Relaxed structures from a DFT study of Al substituting for Ru at the coincidence interface of RuAl(110) with Si-terminated 3C-SiC(111)

They can include metastable forms and reference structures, such as a clean host or a free molecule. Learned potentials proposed many of the starting structures, and made any amorphous part.

A periodic cell (Al79C80Ru77Si80), relaxed in r2SCAN with the first 66 atoms held:
316
Lattice="-8.9482 8.4365 0 -5.9655 -12.6547 0 -0.5415 -0.1772 22.9711" pbc="T T T"
Si -8.289 -10.577 20.204
Si -5.266 -9.76 20.234
Si -10.53 -8.459 20.198
Si -4.512 -6.818 20.2
Si -12.781 -6.377 20.186
Si -9.772 -5.571 20.23
Si -6.78 -4.674 20.187
Si -14.988 -4.277 20.176
Si -3.815 -3.89 20.176
Si -11.979 -3.455 20.225
Si -9.026 -2.583 20.207
Si -6.049 -1.75 20.206
Si -3.044 -0.958 20.249
Si -11.249 -0.465 20.199
Si -8.294 0.38 20.213
Si -5.274 1.254 20.211
Si -10.504 2.497 20.154
Si -7.533 3.328 20.23
Si -9.776 5.386 20.202
Si -7.515 -7.658 20.253
C -7.003 -9.369 20.807
C -9.242 -7.257 20.842
C -3.278 -5.556 20.793
C -11.516 -5.171 20.834
C -8.513 -4.281 20.769
C -5.529 -3.414 20.829
C -2.553 -2.675 20.818
C -10.742 -2.168 20.755
C -12.961 -0.067 20.777
C -10.011 0.809 20.804
C -7.011 1.589 20.839
C -9.258 3.713 20.79
C -6.299 4.602 20.774
C -8.579 6.693 20.828
C -6.235 -6.356 20.936
C -13.73 -3.068 20.883
C -7.768 -1.312 20.882
C -4.812 -0.457 20.858
C -1.851 0.372 20.894
C -4.04 2.533 20.858
Ru -6.372 -0.106 22.499
Ru -6.388 -4.475 22.636
Ru -15.377 -4.432 22.608
Ru -3.488 -0.151 22.619
Ru -9.481 -8.559 22.699
Ru -6.478 -8.618 22.744
Ru -3.326 -4.41 22.695
Ru -9.369 -4.341 22.678
Ru -9.439 -0.077 22.74
Al -11.008 1.851 22.734
Al -10.937 -6.439 22.801
Ru -12.351 -4.352 22.76
Al -4.968 -2.362 22.795
Al -2.024 -2.256 22.817
Al -10.909 -2.214 22.808
Al -7.884 -2.237 22.832
Al -7.847 1.945 22.787
Ru -6.439 4.141 22.818
Al -7.944 6.161 22.79
Al -7.885 -10.7 22.891
Al -7.975 -6.51 22.857
Al -4.991 -6.472 22.894
Al -13.923 -2.303 22.874
Ru -12.575 -0.149 22.872
Al -4.851 2.02 22.853
Ru -9.382 3.953 22.886
Al -7.369 -4.182 1.834
Al -4.393 -4.2 1.839
Ru -5.881 -2.084 1.838
Al -4.426 0.021 1.848
Ru -8.902 2.183 1.818
Ru -8.882 6.318 1.833
Ru -5.903 -10.543 1.908
Al -10.322 -8.411 1.909
Al -7.415 -8.404 1.865
Ru -11.857 -6.308 1.903
Ru -8.898 -6.268 1.891
Ru -5.917 -6.295 1.933
Al -13.358 -4.205 1.899
Al -10.403 -4.171 1.912
Ru -11.875 -2.06 1.889
Ru -8.869 -2.085 1.861
Ru -2.934 -2.061 1.865
Al -10.346 0.021 1.884
Al -7.369 0.029 1.857
Al -1.382 0.001 1.867
Ru -11.869 2.11 1.905
Ru -5.878 2.13 1.854
Ru -2.894 2.099 1.908
Al -4.48 -8.415 1.983
Al -7.345 4.246 1.992
Al -10.456 4.257 1.956
Ru -8.906 0.041 3.935
Ru -2.877 0.012 3.947
Al -7.364 -10.533 4.035
Ru -8.867 -8.423 3.994
Ru -5.923 -8.418 4.023
Al -10.373 -6.305 4.012
Al -7.398 -6.295 4.014
Al -4.415 -6.303 4.042
Ru -14.844 -4.21 3.994
Ru -11.882 -4.198 3.997
Ru -8.874 -4.181 3.972
Ru -5.893 -4.177 3.97
Ru -2.952 -4.19 4.006
Al -13.363 -2.082 4.034
Al -10.389 -2.08 3.994
Al -7.378 -2.072 4.001
Al -4.409 -2.074 4.019
Al -1.418 -2.1 4.001
Ru -11.868 0.036 4.014
Ru -5.898 0.021 3.962
Al -10.381 2.147 4.011
Al -7.405 2.132 3.989
Al -4.411 2.118 4.019
Ru -8.896 4.239 3.999
Ru -5.88 4.226 4.008
Al -7.404 6.335 3.995
Al -7.478 0.024 5.969
Al -4.317 0.016 5.966
Al -10.372 -8.43 6.083
Al -7.373 -8.424 6.114
Al -4.42 -8.4 6.118
Ru -11.889 -6.308 6.101
Ru -8.867 -6.303 6.105
Al -13.371 -4.191 6.106
Al -10.382 -4.192 6.056
Al -7.387 -4.169 6.064
Al -4.418 -4.182 6.119
Ru -11.876 -2.064 6.142
Ru -8.912 -2.075 6.087
Ru -2.893 -2.098 6.145
Al -10.38 0.042 6.098
Al -1.421 0.007 6.115
Ru -2.896 2.107 6.11
Ru -8.904 2.15 6.127
Al -10.384 4.242 6.113
Al -7.397 4.221 6.076
Ru -8.878 6.34 6.147
Ru -5.89 -10.531 6.169
Ru -5.911 -6.294 6.152
Ru -5.889 -2.006 6.211
Ru -5.917 2.043 6.172
Ru -11.872 2.153 6.155
Al -10.377 -6.327 8.15
Ru -8.917 -4.24 8.145
Al -7.513 -2.186 8.138
Al -4.346 2.232 8.118
Al -7.399 -10.54 8.245
Ru -8.86 -8.393 8.172
Ru -14.863 -4.229 8.244
Ru -11.854 -4.196 8.174
Ru -5.934 -4.226 8.213
Al -4.283 -2.224 8.24
Al -10.399 -2.051 8.221
Al -5.859 -0.005 8.162
Ru -3.02 -0.03 8.248
Ru -11.874 0.096 8.246
Ru -8.811 0.052 8.189
Al -7.475 2.225 8.233
Ru -5.932 4.245 8.168
Ru -8.883 4.3 8.243
Ru -5.891 -8.378 8.261
Al -7.404 -6.313 8.294
Al -4.429 -6.293 8.3
Ru -2.889 -4.231 8.288
Al -13.326 -2.068 8.285
Al -1.433 -2.082 8.33
Al -10.343 2.14 8.309
Al -7.392 6.377 8.289
Al -10.424 -8.482 10.123
Ru -5.939 -1.959 10.14
Al -7.43 -8.49 10.204
Al -7.498 -4.155 10.198
Al -4.541 -4.182 10.182
Al -13.25 -4.12 10.192
Al -10.327 -4.098 10.203
Al -10.392 0.089 10.221
Al -1.479 0.055 10.245
Ru -5.784 1.938 10.206
Al -10.255 4.219 10.238
Al -7.349 4.261 10.215
Al -4.418 -8.434 10.288
Ru -8.882 -2.059 10.279
Al -7.426 0.025 10.279
Ru -2.965 2.114 10.337
Ru -5.879 -10.54 10.37
Ru -11.801 -6.322 10.354
Ru -9.068 -6.302 10.374
Al -4.309 -0.101 10.42
Ru -11.805 -2.05 10.458
Ru -8.778 2.106 10.535
Ru -11.968 2.227 10.653
Ru -6.085 -6.269 10.832
Ru -2.897 -2.294 10.843
Ru -8.828 6.538 10.777
Si -6.063 -1.673 12.53
Si -10.401 2.41 12.535
Si -8.297 -10.542 12.599
Si -5.362 -9.771 12.588
Si -4.506 -6.829 12.611
Si -12.735 -6.381 12.554
Si -9.747 -5.506 12.584
Si -15.007 -4.19 12.623
Si -11.999 -3.296 12.621
Si -9.039 -2.539 12.613
Si -11.317 -0.584 12.636
Si -5.361 1.339 12.596
Si -7.632 3.257 12.619
Si -10.551 -8.463 12.676
Si -7.588 -7.581 12.662
Si -6.787 -4.64 12.687
Si -3.848 -3.79 12.654
Si -3.104 -0.778 12.725
Si -8.341 0.483 12.679
Si -9.808 5.436 12.672
C -3.277 -5.512 13.14
C -6.28 -6.357 13.211
C -11.51 -5.061 13.2
C -2.587 -2.524 13.218
C -6.347 4.574 13.244
C -8.523 6.722 13.172
C -7.07 -9.278 13.29
C -9.305 -7.196 13.307
C -8.522 -4.237 13.288
C -5.556 -3.371 13.275
C -13.75 -2.988 13.313
C -7.782 -1.255 13.253
C -4.844 -0.386 13.266
C -13.04 -0.076 13.276
C -1.814 0.423 13.302
C -10.082 0.745 13.313
C -4.071 2.52 13.322
C -9.326 3.765 13.31
C -10.729 -2.171 13.404
C -7.061 1.659 13.376
Si -3.298 -5.541 15.11
Si -11.519 -5.091 15.125
Si -6.318 4.59 15.148
Si -8.539 6.707 15.134
Si -7.059 -9.298 15.174
Si -9.289 -7.205 15.19
Si -6.285 -6.371 15.16
Si -8.534 -4.245 15.17
Si -5.56 -3.391 15.158
Si -13.76 -2.987 15.179
Si -2.596 -2.55 15.168
Si -10.759 -2.156 15.229
Si -7.789 -1.28 15.157
Si -4.829 -0.416 15.162
Si -13.023 -0.059 15.162
Si -1.824 0.408 15.183
Si -10.045 0.777 15.181
Si -7.049 1.66 15.214
Si -4.064 2.51 15.196
Si -9.304 3.755 15.174
C -5.035 -5.104 15.734
C -6.546 -10.994 15.803
C -8.779 -8.888 15.827
C -5.798 -8.054 15.796
C -11.036 -6.786 15.77
C -8.019 -5.947 15.783
C -13.264 -4.694 15.764
C -10.267 -3.86 15.82
C -7.282 -2.982 15.79
C -4.314 -2.124 15.777
C -12.509 -1.738 15.815
C -1.327 -1.309 15.764
C -9.512 -0.89 15.826
C -6.544 -0.032 15.825
C -3.558 0.81 15.813
C -11.779 1.218 15.771
C -8.801 2.063 15.8
C -5.8 2.922 15.819
C -11.044 4.184 15.755
C -8.05 5.019 15.772
Si -6.544 -10.997 17.688
Si -8.778 -8.887 17.711
Si -5.79 -8.064 17.7
Si -11.03 -6.792 17.673
Si -8.023 -5.956 17.689
Si -5.042 -5.115 17.651
Si -13.259 -4.691 17.667
Si -10.268 -3.854 17.705
Si -7.284 -2.99 17.68
Si -4.311 -2.146 17.681
Si -12.502 -1.737 17.697
Si -1.328 -1.321 17.681
Si -9.516 -0.886 17.694
Si -6.542 -0.032 17.705
Si -3.559 0.806 17.701
Si -11.768 1.211 17.667
Si -8.782 2.058 17.683
Si -5.795 2.924 17.694
Si -11.033 4.17 17.662
Si -8.042 5.006 17.676
C -8.276 -10.593 18.323
C -5.284 -9.766 18.323
C -10.515 -8.471 18.302
C -7.51 -7.632 18.34
C -4.548 -6.795 18.301
C -12.774 -6.378 18.293
C -9.767 -5.551 18.32
C -6.768 -4.693 18.287
C -15.004 -4.265 18.291
C -3.814 -3.845 18.276
C -12.015 -3.442 18.313
C -9.006 -2.582 18.314
C -6.036 -1.729 18.319
C -3.063 -0.897 18.333
C -11.251 -0.471 18.291
C -8.274 0.371 18.322
C -5.284 1.233 18.325
C -10.523 2.476 18.271
C -7.532 3.311 18.311
C -9.778 5.423 18.289

A periodic cell (Al79C80Ru77Si80), relaxed in r2SCAN with the first 66 atoms held:
316
Lattice="-8.9482 8.4365 0 -5.9655 -12.6547 0 -0.5415 -0.1772 22.9711" pbc="T T T"
Si -8.289 -10.577 20.204
Si -5.266 -9.76 20.234
Si -10.53 -8.459 20.198
Si -4.512 -6.818 20.2
Si -12.781 -6.377 20.186
Si -9.772 -5.571 20.23
Si -6.78 -4.674 20.187
Si -14.988 -4.277 20.176
Si -3.815 -3.89 20.176
Si -11.979 -3.455 20.225
Si -9.026 -2.583 20.207
Si -6.049 -1.75 20.206
Si -3.044 -0.958 20.249
Si -11.249 -0.465 20.199
Si -8.294 0.38 20.213
Si -5.274 1.254 20.211
Si -10.504 2.497 20.154
Si -7.533 3.328 20.23
Si -9.776 5.386 20.202
Si -7.515 -7.658 20.253
C -7.003 -9.369 20.807
C -9.242 -7.257 20.842
C -3.278 -5.556 20.793
C -11.516 -5.171 20.834
C -8.513 -4.281 20.769
C -5.529 -3.414 20.829
C -2.553 -2.675 20.818
C -10.742 -2.168 20.755
C -12.961 -0.067 20.777
C -10.011 0.809 20.804
C -7.011 1.589 20.839
C -9.258 3.713 20.79
C -6.299 4.602 20.774
C -8.579 6.693 20.828
C -6.235 -6.356 20.936
C -13.73 -3.068 20.883
C -7.768 -1.312 20.882
C -4.812 -0.457 20.858
C -1.851 0.372 20.894
C -4.04 2.533 20.858
Ru -6.372 -0.106 22.499
Ru -6.388 -4.475 22.636
Ru -15.377 -4.432 22.608
Ru -3.488 -0.151 22.619
Ru -9.481 -8.559 22.699
Ru -6.478 -8.618 22.744
Ru -3.326 -4.41 22.695
Ru -9.369 -4.341 22.678
Ru -9.439 -0.077 22.74
Al -11.008 1.851 22.734
Al -10.937 -6.439 22.801
Ru -12.351 -4.352 22.76
Al -4.968 -2.362 22.795
Al -2.024 -2.256 22.817
Al -10.909 -2.214 22.808
Al -7.884 -2.237 22.832
Al -7.847 1.945 22.787
Ru -6.439 4.141 22.818
Al -7.944 6.161 22.79
Al -7.885 -10.7 22.891
Al -7.975 -6.51 22.857
Al -4.991 -6.472 22.894
Al -13.923 -2.303 22.874
Ru -12.575 -0.149 22.872
Al -4.851 2.02 22.853
Ru -9.382 3.953 22.886
Al -7.375 -4.182 1.831
Al -4.401 -4.201 1.837
Ru -5.887 -2.082 1.834
Ru -5.884 2.129 1.847
Ru -8.907 2.185 1.813
Ru -8.893 6.324 1.833
Ru -5.91 -10.546 1.905
Al -10.328 -8.408 1.906
Al -7.422 -8.407 1.863
Ru -11.866 -6.301 1.893
Ru -8.904 -6.267 1.888
Ru -5.925 -6.3 1.93
Al -13.367 -4.201 1.9
Al -10.412 -4.168 1.911
Ru -11.879 -2.059 1.889
Ru -8.876 -2.086 1.858
Ru -2.942 -2.06 1.861
Al -10.338 0.02 1.905
Al -7.382 0.029 1.861
Al -4.43 0.022 1.853
Al -1.408 0.002 1.887
Ru -11.878 2.106 1.894
Ru -2.901 2.1 1.903
Al -4.489 -8.419 1.983
Al -10.464 4.258 1.951
Al -7.357 4.252 1.987
Al -7.377 -10.538 4.018
Ru -8.878 -8.419 3.991
Ru -5.941 -8.418 4.024
Al -10.386 -6.299 4.005
Al -7.414 -6.294 4.011
Al -4.425 -6.307 4.034
Ru -14.865 -4.212 3.992
Ru -11.896 -4.194 3.998
Ru -8.891 -4.182 3.965
Ru -5.906 -4.185 3.962
Ru -2.965 -4.191 4
Al -13.386 -2.085 4.029
Al -10.394 -2.075 3.996
Al -7.401 -2.076 3.984
Al -4.417 -2.077 4.005
Al -1.448 -2.092 3.998
Ru -11.886 0.029 4.012
Ru -8.892 0.04 3.976
Ru -5.914 0.018 3.963
Ru -2.927 0.015 3.988
Al -10.407 2.138 3.978
Al -7.418 2.14 3.96
Al -4.425 2.127 3.99
Ru -8.918 4.243 3.994
Ru -5.893 4.245 3.996
Al -7.421 6.341 3.993
Al -10.396 -4.188 6.049
Al -10.391 -8.419 6.082
Al -7.406 -8.42 6.122
Al -4.443 -8.402 6.123
Ru -11.902 -6.305 6.097
Ru -8.893 -6.306 6.101
Ru -5.929 -6.305 6.141
Al -13.405 -4.195 6.103
Al -7.411 -4.185 6.054
Al -4.434 -4.191 6.113
Ru -11.907 -2.069 6.129
Ru -8.916 -2.075 6.093
Ru -5.92 -2.086 6.105
Al -10.414 0.029 6.096
Al -7.41 0.031 6.083
Al -4.433 0.016 6.08
Al -1.441 0.007 6.115
Ru -5.935 2.132 6.068
Ru -2.908 2.109 6.077
Ru -11.888 2.152 6.146
Ru -8.957 2.151 6.067
Al -7.42 4.24 6.065
Al -10.418 4.256 6.106
Ru -8.913 6.34 6.135
Ru -5.923 -10.525 6.169
Ru -2.933 -2.087 6.152
Al -4.388 2.129 8.033
Al -10.391 -6.311 8.148
Ru -8.922 -4.203 8.122
Al -7.509 2.128 8.058
Ru -8.92 -8.436 8.188
Ru -14.895 -4.215 8.246
Ru -11.882 -4.184 8.155
Ru -5.962 -4.237 8.201
Al -7.427 -2.083 8.155
Al -4.437 -2.128 8.228
Al -10.446 -2.047 8.197
Ru -8.928 0.049 8.181
Ru -5.897 0.087 8.243
Ru -5.962 4.189 8.213
Ru -8.896 4.27 8.217
Al -7.418 6.386 8.249
Al -7.463 -10.542 8.261
Ru -5.939 -8.384 8.268
Al -7.442 -6.325 8.267
Al -4.453 -6.292 8.286
Ru -2.926 -4.19 8.273
Al -13.373 -2.059 8.284
Al -1.448 -2.084 8.325
Ru -2.967 -0.018 8.251
Ru -11.914 0.103 8.251
Al -10.379 2.155 8.294
Al -10.422 -8.314 10.133
Al -7.489 -8.504 10.2
Al -7.546 -4.185 10.183
Al -4.526 -4.214 10.157
Al -13.29 -4.098 10.176
Al -10.371 -4.116 10.179
Al -7.454 -0.147 10.168
Al -10.412 0.105 10.22
Al -5.954 2.062 10.166
Al -10.273 4.202 10.212
Al -7.46 4.423 10.211
Al -4.466 -8.437 10.284
Ru -11.861 -6.267 10.331
Ru -8.957 -2.095 10.258
Ru -5.981 -2.13 10.294
Al -4.406 -0.233 10.295
Al -1.552 0.064 10.261
Ru -5.967 -10.561 10.39
Ru -9.038 -6.269 10.369
Ru -11.849 -2.044 10.45
Ru -8.587 2.096 10.506
Ru -3.292 2.12 10.464
Ru -11.937 2.235 10.658
Ru -6.073 -6.297 10.819
Ru -8.858 6.555 10.769
Ru -2.901 -2.31 10.859
Si -12.712 -6.382 12.546
Si -10.404 2.407 12.53
Si -8.271 -10.543 12.618
Si -5.352 -9.779 12.585
Si -4.497 -6.834 12.608
Si -9.723 -5.499 12.577
Si -14.991 -4.176 12.605
Si -11.984 -3.291 12.615
Si -9.016 -2.528 12.607
Si -6.049 -1.656 12.595
Si -11.3 -0.587 12.623
Si -8.29 0.472 12.636
Si -7.612 3.246 12.615
Si -10.497 -8.482 12.693
Si -7.563 -7.573 12.661
Si -6.768 -4.618 12.674
Si -3.839 -3.785 12.653
Si -3.081 -0.798 12.72
Si -5.23 1.296 12.727
Si -9.786 5.431 12.662
C -3.269 -5.512 13.135
C -6.264 -6.344 13.205
C -11.489 -5.06 13.191
C -2.559 -2.538 13.225
C -6.315 4.558 13.221
C -8.502 6.722 13.163
C -7.053 -9.272 13.294
C -9.28 -7.193 13.307
C -8.502 -4.23 13.286
C -5.533 -3.369 13.303
C -13.732 -2.99 13.316
C -7.767 -1.248 13.281
C -4.796 -0.416 13.328
C -13.023 -0.077 13.27
C -1.802 0.417 13.3
C -10.041 0.745 13.285
C -6.99 1.646 13.345
C -9.305 3.75 13.293
C -10.712 -2.168 13.401
C -4.018 2.528 13.393
Si -3.286 -5.545 15.107
Si -11.504 -5.09 15.119
Si -6.298 4.584 15.141
Si -8.525 6.708 15.124
Si -7.044 -9.297 15.179
Si -9.273 -7.203 15.192
Si -6.273 -6.368 15.157
Si -8.518 -4.242 15.167
Si -5.544 -3.397 15.178
Si -13.744 -2.989 15.178
Si -2.578 -2.558 15.169
Si -10.746 -2.156 15.225
Si -7.778 -1.28 15.169
Si -4.801 -0.431 15.209
Si -13.008 -0.062 15.156
Si -1.811 0.404 15.187
Si -10.022 0.772 15.162
Si -7.015 1.651 15.207
Si -4.036 2.512 15.248
Si -9.287 3.748 15.162
C -5.021 -5.11 15.741
C -6.533 -10.995 15.802
C -8.757 -8.88 15.846
C -5.782 -8.053 15.793
C -11.023 -6.788 15.764
C -8.006 -5.945 15.783
C -13.251 -4.696 15.761
C -10.254 -3.86 15.816
C -7.269 -2.982 15.799
C -4.293 -2.137 15.797
C -12.497 -1.738 15.814
C -1.313 -1.313 15.764
C -9.501 -0.89 15.827
C -6.526 -0.036 15.836
C -3.537 0.805 15.839
C -11.759 1.214 15.76
C -8.775 2.056 15.78
C -5.784 2.92 15.825
C -11.026 4.176 15.751
C -8.034 5.015 15.758
Si -6.535 -10.998 17.688
Si -8.764 -8.883 17.723
Si -5.78 -8.065 17.699
Si -11.023 -6.793 17.671
Si -8.014 -5.955 17.69
Si -5.032 -5.119 17.655
Si -13.25 -4.692 17.664
Si -10.261 -3.855 17.703
Si -7.277 -2.991 17.685
Si -4.299 -2.153 17.694
Si -12.494 -1.738 17.695
Si -1.318 -1.323 17.681
Si -9.511 -0.886 17.694
Si -6.534 -0.033 17.713
Si -3.546 0.803 17.718
Si -11.756 1.207 17.661
Si -8.769 2.054 17.674
Si -5.788 2.924 17.7
Si -11.022 4.166 17.66
Si -8.033 5.005 17.67
C -8.266 -10.592 18.328
C -5.276 -9.767 18.322
C -10.507 -8.47 18.303
C -7.499 -7.629 18.344
C -4.537 -6.798 18.299
C -12.767 -6.38 18.29
C -9.76 -5.552 18.317
C -6.76 -4.695 18.289
C -14.996 -4.266 18.29
C -3.804 -3.851 18.279
C -12.008 -3.443 18.312
C -9 -2.582 18.314
C -6.027 -1.731 18.322
C -3.052 -0.901 18.34
C -11.245 -0.472 18.291
C -8.267 0.37 18.322
C -5.276 1.232 18.329
C -10.51 2.472 18.265
C -7.525 3.31 18.308
C -9.769 5.42 18.286
